Relaxed point defects in TiMgCs2O4 (Pca21)

Each is one defect in a periodic cell, named by the atoms that it adds and removes. Nearby atoms may have rearranged, and its site needn't be the most stable one. Unless it was free, the lattice is the bulk crystal's, which may come from another functional.

Ba in place of one Cs atom (BaCs31Mg16O64Ti16, atomic moments summing to 0.8 μB), relaxed in HSE06:
128
Lattice="0 -11.8444 0 -11.9271 0 0 0 0 -16.8768" pbc="T T T"
O -2.393 -7.946 -16.722
O -8.644 -3.79 -16.609
O -2.592 -1.965 -16.622
O -9.341 -9.805 -16.248
Cs -6.074 -8.865 -15.976
Mg -2.855 -6.226 -15.87
Mg -8.817 -5.61 -15.906
Cs -11.728 -2.969 -15.86
Cs -5.911 -2.941 -15.853
Mg -2.82 -0.164 -15.89
Mg -8.963 -11.653 -15.821
Ba -11.918 -9.082 -15.802
O -7.172 -0.186 -15.082
O -1.121 -11.411 -15.047
O -7.142 -6.059 -14.984
O -1.194 -5.642 -14.998
O -4.247 -0.12 -14.558
O -4.245 -6.416 -14.499
O -10.225 -5.619 -14.539
O -10.261 -0.318 -14.43
Cs -2.897 -3.319 -13.913
Ti -5.899 -11.798 -13.812
Ti -11.83 -5.957 -13.781
Cs -3.081 -9.168 -13.687
Cs -8.805 -8.456 -13.715
Ti -5.837 -5.954 -13.735
Cs -8.756 -2.76 -13.652
Ti -11.901 -0.134 -13.717
O -11.895 -7.735 -13.332
O -6.07 -10.138 -13.105
O -5.734 -4.268 -13.067
O -0.485 -1.73 -13.025
O -6.098 -1.181 -12.487
O -11.861 -10.727 -12.412
O -6.211 -7.079 -12.361
O -0.141 -4.871 -12.336
Cs -8.846 -11.544 -11.696
Mg -11.835 -8.891 -11.734
Mg -5.859 -2.928 -11.653
Cs -2.936 -0.391 -11.667
Mg -5.985 -8.871 -11.63
Cs -2.916 -6.126 -11.621
Mg -0.025 -3.036 -11.631
Cs -8.976 -5.672 -11.516
O -10.194 -2.671 -10.863
O -4.274 -9.06 -10.746
O -10.202 -8.544 -10.727
O -4.258 -2.965 -10.555
O -1.397 -8.586 -10.52
O -7.353 -3.253 -10.434
O -7.368 -9.238 -10.31
O -1.323 -2.79 -10.201
Cs -5.873 -11.833 -9.552
Ti -2.877 -9.109 -9.603
Cs -5.896 -5.873 -9.575
Ti -8.886 -2.744 -9.603
Cs -11.822 -0.049 -9.588
Ti -8.887 -8.685 -9.485
Cs -0.054 -5.988 -9.403
Ti -2.894 -3.135 -9.374
O -2.656 -10.792 -8.957
O -8.667 -1.11 -8.844
O -8.564 -7.063 -8.729
O -2.848 -4.83 -8.731
O -9.282 -3.98 -8.334
O -9.311 -9.884 -8.19
O -3.143 -7.954 -8.231
O -3.099 -1.97 -7.992
Mg -9.024 -11.655 -7.42
Cs -6.001 -8.829 -7.449
Mg -3.102 -6.209 -7.383
Mg -9.041 -5.687 -7.422
Cs -6.027 -2.964 -7.414
Mg -2.996 -0.104 -7.408
Cs -0.181 -8.997 -7.345
Cs -11.92 -2.928 -7.341
O -4.717 -11.47 -6.616
O -10.739 -6.236 -6.615
O -4.822 -5.907 -6.531
O -10.676 -0.312 -6.507
O -7.6 -11.672 -6.089
O -1.618 -11.626 -6.063
O -1.712 -6.175 -6.026
O -7.693 -5.508 -6.024
Cs -9.051 -8.544 -5.399
Ti -5.954 -11.81 -5.336
Ti -0.055 -5.97 -5.316
Cs -3.035 -3.345 -5.323
Cs -8.974 -2.614 -5.251
Ti 0 -11.779 -5.248
Cs -3.192 -9.091 -5.227
Ti -6.101 -5.924 -5.249
O -11.799 -4.296 -4.653
O -5.715 -1.644 -4.676
O -6.215 -7.554 -4.459
O -11.494 -10.236 -4.394
O -5.758 -10.616 -3.985
O -11.72 -7.154 -3.977
O -5.68 -4.699 -3.984
O -0.051 -1.258 -4.021
Cs -8.904 -11.431 -3.217
Cs -9.081 -5.6 -3.229
Mg -0.068 -3.019 -3.207
Mg -5.922 -2.928 -3.219
Cs -3.027 -0.315 -3.242
Mg -0.047 -8.867 -3.064
Cs -3.011 -6.167 -3.122
Mg -6.092 -8.917 -3.05
O -1.925 -9.145 -2.571
O -7.662 -2.752 -2.375
O -1.75 -3.316 -2.283
O -7.644 -9.106 -1.907
O -10.54 -3.161 -1.924
O -4.625 -8.499 -1.79
O -4.575 -2.651 -1.833
O -11.077 -8.91 -1.346
Ti -3.029 -9.083 -1.153
Cs -6.099 -5.863 -1.171
Cs -0.001 -0.062 -1.246
Ti -8.979 -2.678 -1.131
Cs -6.001 -0.029 -1.118
Cs -0.001 -5.962 -1.048
Ti -3.041 -3.184 -1.023
Ti -9.161 -8.623 -0.915
O -3.19 -10.747 -0.457
O -9.114 -6.805 -0.521
O -9.145 -0.982 -0.515
O -3.325 -4.814 -0.264

Ba in place of one Cs atom (BaCs31Mg16O64Ti16, charge -1, atomic moments summing to 1.2 μB), relaxed in HSE06:
128
Lattice="0 -11.8444 0 -11.9271 0 0 0 0 -16.8768" pbc="T T T"
O -2.592 -7.857 -16.693
O -8.561 -9.864 -16.594
O -8.727 -3.885 -16.622
O -2.553 -1.939 -16.59
Ba -0.399 -8.953 -16.013
Mg -8.817 -11.663 -15.875
Cs -5.83 -8.792 -15.893
Mg -2.871 -6.151 -15.862
Cs -5.942 -2.966 -15.883
Mg -8.813 -5.675 -15.823
Cs -11.726 -2.954 -15.815
Mg -2.887 -0.177 -15.804
O -1.131 -5.596 -15.128
O -1.207 -11.356 -14.964
O -7.15 -0.346 -14.987
O -7.095 -6.017 -14.947
O -10.244 -11.781 -14.543
O -4.182 -6.265 -14.405
O -10.139 -5.496 -14.381
O -4.23 -0.283 -14.387
Cs -8.994 -8.598 -13.911
Ti -11.821 -5.973 -13.861
Cs -2.893 -3.319 -13.911
Ti -5.811 -5.903 -13.684
Cs -8.791 -2.706 -13.667
Ti -11.867 -0.008 -13.741
Ti -5.896 -0.019 -13.717
Cs -3.047 -9.142 -13.573
O -0.109 -7.709 -13.288
O -6.062 -10.167 -13.102
O -0.27 -1.686 -13.12
O -5.775 -4.222 -13.005
O -0.258 -4.861 -12.438
O -11.899 -10.707 -12.343
O -6.158 -7.075 -12.345
O -6.153 -1.159 -12.328
Cs -8.877 -11.506 -11.669
Mg -11.864 -8.857 -11.706
Cs -8.883 -5.738 -11.663
Mg -0.022 -3.049 -11.721
Cs -2.9 -0.41 -11.659
Mg -6.002 -8.878 -11.643
Cs -2.855 -6.101 -11.58
Mg -5.886 -2.931 -11.563
O -10.204 -2.815 -10.887
O -4.289 -9.079 -10.733
O -10.211 -8.493 -10.729
O -1.408 -8.586 -10.454
O -7.371 -3.332 -10.368
O -4.299 -3 -10.44
O -7.376 -9.221 -10.305
O -1.368 -2.741 -10.335
Ti -2.908 -9.098 -9.57
Cs -5.889 -5.909 -9.559
Ti -8.926 -2.804 -9.601
Cs -11.859 -0.073 -9.575
Cs -5.894 -11.801 -9.549
Ti -8.901 -8.676 -9.485
Cs -11.825 -5.917 -9.495
Ti -2.848 -3.137 -9.369
O -2.697 -10.78 -8.918
O -8.751 -1.127 -8.921
O -8.582 -7.077 -8.684
O -2.682 -4.827 -8.729
O -9.339 -3.979 -8.281
O -9.345 -9.916 -8.236
O -3.207 -7.937 -8.205
O -2.994 -1.977 -7.976
Mg -9.078 -11.697 -7.468
Cs -5.992 -2.943 -7.46
Cs -5.999 -8.858 -7.437
Cs -0.197 -8.946 -7.365
Mg -3.061 -6.181 -7.379
Mg -9.042 -5.686 -7.386
Mg -3 -0.111 -7.375
Cs -0.035 -2.955 -7.312
O -4.743 -11.536 -6.595
O -4.784 -5.721 -6.582
O -10.728 -6.239 -6.547
O -10.726 -0.354 -6.541
O -7.642 -11.762 -6.158
O -1.642 -11.599 -6.02
O -1.71 -6.233 -5.972
O -7.663 -5.437 -6.027
Cs -9.031 -8.599 -5.421
Ti -0.005 -11.766 -5.256
Ti -0.057 -5.977 -5.262
Ti -6.053 -5.873 -5.295
Cs -8.963 -2.682 -5.257
Ti -6.022 -0.013 -5.347
Cs -3.206 -9.071 -5.164
Cs -3.059 -3.418 -5.246
O -6.127 -7.567 -4.672
O -11.849 -4.278 -4.655
O -5.789 -1.676 -4.652
O -11.427 -10.207 -4.478
O -5.909 -10.634 -4.018
O -0.034 -1.212 -3.982
O -11.697 -7.126 -3.891
O -5.661 -4.735 -3.936
Cs -3.076 -0.312 -3.264
Cs -8.971 -11.51 -3.22
Mg -6.161 -8.858 -3.179
Cs -8.971 -5.701 -3.221
Mg -5.927 -2.95 -3.181
Mg -0.079 -3 -3.211
Mg -0.014 -8.904 -3.107
Cs -2.962 -6.256 -2.932
O -1.829 -9.281 -2.556
O -7.998 -8.849 -2.428
O -1.749 -3.272 -2.258
O -7.663 -2.818 -2.327
O -4.775 -8.466 -1.889
O -10.549 -3.2 -1.948
O -4.572 -2.571 -1.824
O -10.829 -9.006 -1.467
Ti -3.094 -9.225 -1.182
Cs -0.077 -0.115 -1.187
Cs -6.057 -11.784 -1.118
Cs -6.038 -5.896 -1.123
Ti -9.007 -2.74 -1.118
Ti -9.081 -8.649 -0.968
Cs -11.79 -5.892 -1.016
Ti -3.045 -3.12 -1.005
O -8.833 -6.924 -0.462
O -9.177 -1.052 -0.469
O -3.436 -10.833 -0.333
O -3.377 -4.721 -0.227
